Relaxed point defects in In2Ge2O7 (C2/m)

Each is one defect in a periodic cell, named by the atoms that it adds and removes. Nearby atoms may have rearranged, and its site needn't be the most stable one. Unless it was free, the lattice is the bulk crystal's, which may come from another functional.

One O vacancy (Ge16In16O55), relaxed in r2SCAN:
87
Lattice="4.5619 0 9.657 6.7015 8.8237 0.0025 -17.9649 0 -9.662" pbc="T T T"
Ge -13.481 4.376 -7.692
Ge -13.469 0 -6.815
Ge -10.116 4.376 -6.8
O -16.246 0 -6.139
O -12.647 4.36 -6.148
O -13.754 1.442 -5.859
O -10.345 2.915 -5.858
O -7.052 7.382 -5.857
O -10.37 5.834 -5.848
In -8.919 1.675 -4.873
In -9.017 7.134 -4.851
In -12.332 2.669 -4.815
In -5.631 6.154 -4.813
O -7.582 2.952 -3.855
O -10.908 1.452 -3.81
O -7.63 5.865 -3.825
O -4.206 7.372 -3.808
O -8.549 0 -3.538
O -5.312 4.448 -3.492
Ge -11.233 0 -2.88
Ge -7.858 4.4 -2.885
O -12.947 0 -2.664
O -9.517 4.322 -2.417
O -2.816 4.502 -2.415
O -6.087 0 -2.171
Ge -7.801 0 -1.955
Ge -4.475 4.424 -1.947
O -10.485 0 -1.297
O -3.596 0 -1.313
O -7.022 4.376 -1.34
O -0.32 4.448 -1.338
O -1.353 1.47 -1.051
O -8.055 7.354 -1.054
O -8.127 1.452 -1.024
O -11.453 2.952 -0.98
O -4.703 2.959 -1.007
O -4.751 5.872 -0.978
O 1.999 5.865 -1.005
O -1.426 7.372 -1.022
In -10.116 1.675 0.038
In -3.316 1.69 0.019
In -6.702 2.669 -0.02
In -0.02 2.755 -0.006
In -6.722 6.068 -0.008
In -0.001 6.154 -0.017
In -3.414 7.149 0.041
In 3.385 7.134 0.021
O -5.281 1.442 1.024
O -8.69 2.915 1.024
O -1.963 2.99 1.015
O 4.739 5.834 1.018
O -1.988 5.909 1.026
O 1.421 7.382 1.027
O 1.19 1.414 1.084
O -5.511 7.41 1.081
O -9.743 0 1.312
O -2.788 0 1.304
O -6.388 4.36 1.313
O 0.314 4.464 1.315
Ge -5.566 0 1.981
Ge -2.217 4.447 1.968
Ge 0.714 0 2.055
O -7.236 0 2.411
O -3.886 4.412 2.412
O 2.816 4.412 2.415
Ge -1.784 0 2.772
Ge 1.147 4.447 2.859
O -4.729 0 3.51
O -1.384 4.464 3.512
O -2.26 1.414 3.743
O 4.441 7.41 3.746
O 0.893 2.99 3.812
O 0.918 5.909 3.801
In 2.246 1.69 4.808
In -1.05 2.755 4.833
In 5.652 6.068 4.836
In 2.345 7.149 4.787
O 3.633 2.959 5.835
O 3.681 5.872 5.805
O 0.283 1.47 5.879
O 6.985 7.354 5.881
O 2.526 0 6.14
O 5.952 4.376 6.167
Ge 0.081 0 6.82
Ge 3.405 4.424 6.775
Ge 3.411 0 7.664
Ge 6.788 4.4 7.712
